Relaxed structures: C2/m Ni3Sn4(001) on P4/mmm Sr2Nb5O9(001)

2 cells of Ni3Sn4(001) on 3 of Sr2Nb5O9(001), with [010] along [100]; the film is strained by +2.5% and +2.4% in the plane and −1.7% along its normal. The learned potential PET-MAD placed the film on the substrate, for up to three pairs of terminations. DFT then relaxed up to 6 Å on each side of the interface, with the rest of the substrate held and the rest of the film rigid, and the same atoms of each slab alone.

The interface (15 Nb, 18 Ni, 27 O, 24 Sn and 6 Sr atoms), relaxed in r2SCAN+rVV10:
90
Lattice="4.14 0 0 0 12.4201 0 0 0 38.4" pbc="T T F"
O 2.045 2.054 6.63
O 2.045 6.194 6.63
O 2.045 10.334 6.63
Sr 0.017 0.004 6.967
Sr 0.017 4.144 6.967
Sr 0.017 8.284 6.967
Nb 2.071 2.069 8.58
O 4.137 2.071 8.578
O 2.075 4.136 8.577
Nb 2.071 6.209 8.58
O 4.137 6.211 8.578
O 2.075 8.276 8.577
Nb 2.071 10.349 8.58
O 4.137 10.351 8.578
O 2.075 12.416 8.577
O 2.061 2.063 10.534
O 2.061 6.204 10.534
O 2.061 10.344 10.534
Sr 0.005 0.003 10.762
Sr 0.005 4.143 10.762
Sr 0.005 8.284 10.762
O 2.07 0.003 12.449
O 4.138 2.075 12.475
O 2.07 4.133 12.479
O 4.138 6.202 12.47
O 2.07 8.275 12.48
O 4.138 10.345 12.476
Nb 2.068 2.071 12.643
Nb 2.068 6.204 12.645
Nb 2.068 10.348 12.638
Nb 2.069 0.004 14.609
O 4.139 0.003 14.588
Nb 0 2.074 14.634
O 4.139 4.135 14.614
Nb 4.14 6.204 14.642
Nb 2.069 8.272 14.634
O 4.139 8.28 14.602
Nb 0 10.354 14.634
Nb 2.069 4.134 14.652
O 2.07 12.394 16.645
O 4.139 2.057 16.711
O 2.07 4.152 16.707
Nb 2.069 6.237 16.733
O 4.139 6.204 16.675
O 2.07 8.29 16.71
Nb 2.069 10.365 16.683
O 4.139 10.361 16.708
Nb 2.069 2.007 16.793
Ni 0 2.133 18.793
Ni 2.07 8.245 18.78
Sn 2.07 3.802 19.131
Sn 0 9.811 19.119
Sn 0 6.669 19.395
Sn 2.07 0.536 19.461
Ni 2.07 10.565 20.299
Ni 0 4.388 20.469
Sn 0 1.953 21.347
Sn 2.07 8.149 21.347
Sn 0 11.107 21.983
Ni 2.07 0.383 22.073
Sn 2.07 4.911 22.051
Ni 0 6.602 22.062
Ni 0 0.816 23.705
Ni 2.07 7.026 23.705
Sn 2.071 2.557 23.816
Sn 0 8.767 23.816
Sn 0 5.445 24.433
Sn 2.07 11.655 24.433
Ni 0.001 3.069 25.366
Ni 2.071 9.279 25.366
Sn 0 0.698 26.297
Sn 2.07 6.908 26.297
Sn 2.071 3.587 26.911
Sn 0.001 9.797 26.911
Ni 4.14 5.326 27.024
Ni 2.07 11.536 27.024
Ni 2.069 5.736 28.63
Ni 4.139 11.946 28.63
Sn 2.069 1.206 28.801
Sn 4.139 7.416 28.801
Sn 4.139 4.13 29.294
Sn 2.069 10.34 29.294
Ni 4.139 1.693 30.34
Ni 2.069 7.903 30.34
Sn 2.065 5.543 31.345
Sn 4.135 11.753 31.345
Ni 4.135 3.921 31.717
Ni 2.065 10.131 31.717
Sn 2.067 2.366 31.772
Sn 4.138 8.577 31.772

The strained slab of C2/m Ni3Sn4(001) alone (18 Ni and 24 Sn atoms), relaxed in r2SCAN+rVV10:
42
Lattice="4.14 0 0 0 12.4201 0 0 0 25.92" pbc="T T F"
Ni 0.003 2.223 6.602
Sn 2.073 3.751 6.572
Ni 2.073 8.432 6.602
Sn 0.003 9.96 6.572
Sn 2.072 0.579 6.975
Sn 0.003 6.789 6.975
Ni 0.003 4.416 7.99
Ni 2.073 10.626 7.99
Sn 0.003 1.991 9.017
Sn 2.073 8.201 9.017
Sn 2.073 4.918 9.523
Sn 0.003 11.128 9.523
Ni 2.073 0.379 9.667
Ni 0.003 6.589 9.667
Ni 0.003 0.794 11.298
Ni 2.073 7.004 11.298
Sn 2.074 2.535 11.409
Sn 0.004 8.745 11.409
Sn 0.003 5.423 12.026
Sn 2.073 11.633 12.026
Ni 0.004 3.047 12.959
Ni 2.074 9.257 12.959
Sn 0.003 0.676 13.89
Sn 2.073 6.886 13.89
Sn 2.074 3.565 14.504
Sn 0.004 9.775 14.504
Ni 0.003 5.304 14.617
Ni 2.072 11.514 14.617
Ni 2.072 5.714 16.223
Ni 0.002 11.924 16.223
Sn 2.072 1.184 16.394
Sn 0.002 7.394 16.394
Sn 0.002 4.108 16.887
Sn 2.072 10.318 16.887
Ni 0.002 1.671 17.933
Ni 2.072 7.881 17.933
Sn 2.068 5.521 18.938
Sn 4.138 11.731 18.938
Ni 4.138 3.899 19.31
Ni 2.068 10.109 19.31
Sn 2.071 2.344 19.365
Sn 0 8.555 19.365

The interface (15 Nb, 18 Ni, 27 O, 24 Sn and 6 Sr atoms), relaxed in r2SCAN+rVV10:
90
Lattice="4.14 0 0 0 12.4201 0 0 0 40.32" pbc="T T F"
O 2.065 0.003 7.29
O 0.001 2.073 7.292
O 2.065 4.143 7.29
O 0.001 6.213 7.292
O 2.065 8.283 7.29
O 0.001 10.353 7.292
Nb 2.075 2.077 7.411
Nb 2.075 6.217 7.411
Nb 2.075 10.357 7.411
Nb 0.001 2.069 9.35
Nb 0.001 6.209 9.35
Nb 0.001 10.349 9.35
Nb 2.073 4.134 9.35
Nb 2.073 8.274 9.35
Nb 2.073 12.414 9.35
O 0.001 -0.001 9.473
O 0.001 4.139 9.473
O 0.001 8.279 9.473
Nb 2.072 2.071 11.39
Nb 2.072 6.21 11.39
Nb 2.072 10.351 11.39
O 2.07 0 11.54
O 0 2.07 11.54
O 2.07 4.14 11.54
O 0 6.21 11.54
O 2.07 8.28 11.54
O 0 10.35 11.54
Sr 0.067 4.066 13.41
O 2.001 6.355 13.424
Sr 0.049 8.204 13.385
Sr 0.032 12.418 13.368
O 2.102 1.961 13.459
O 2.027 10.413 13.481
O 2.138 4.141 15.085
O 4.135 6.162 15.314
O 0.066 2.01 15.397
Nb 2.16 6.11 15.383
O 2.127 8.24 15.432
O 0.005 10.29 15.397
Nb 2.137 2.033 15.464
Nb 2.146 10.271 15.451
O 2.147 0.002 15.578
O 2.145 2.552 17.248
O 1.877 6.026 17.23
O 1.913 10.314 17.319
Sr 0.083 12.15 17.324
Sr 0.34 8.163 17.367
Sr 0.12 4.064 17.507
Sn 0.297 1.628 20.208
Sn 2.374 7.767 20.161
Ni 2.362 0.026 20.298
Ni 0.281 6.178 20.307
Sn 2.351 4.58 20.676
Sn 0.291 10.795 20.677
Ni 2.363 2.195 21.704
Ni 0.306 8.388 21.651
Sn 0.293 6.003 22.723
Sn 2.366 12.201 22.71
Sn 2.373 8.893 23.147
Sn 0.293 2.693 23.184
Ni 2.364 4.368 23.345
Ni 0.297 10.569 23.342
Ni 0.296 4.769 24.97
Ni 2.366 10.979 24.97
Sn 0.297 0.3 25.081
Sn 2.367 6.51 25.081
Sn 2.367 3.188 25.698
Sn 0.297 9.398 25.698
Ni 2.367 0.812 26.631
Ni 0.297 7.022 26.631
Sn 0.297 4.651 27.562
Sn 2.367 10.861 27.562
Sn 0.297 1.33 28.176
Sn 2.368 7.54 28.176
Ni 2.366 3.069 28.29
Ni 0.296 9.279 28.29
Ni 0.296 3.479 29.895
Ni 2.366 9.689 29.895
Sn 2.365 5.159 30.066
Sn 0.295 11.369 30.066
Sn 2.365 1.873 30.559
Sn 0.295 8.083 30.559
Ni 0.296 5.646 31.605
Ni 2.366 11.856 31.605
Sn 0.292 3.286 32.61
Sn 2.362 9.496 32.61
Sn 0.294 0.11 33.037
Ni 2.361 1.664 32.982
Sn 2.364 6.32 33.037
Ni 0.291 7.874 32.982
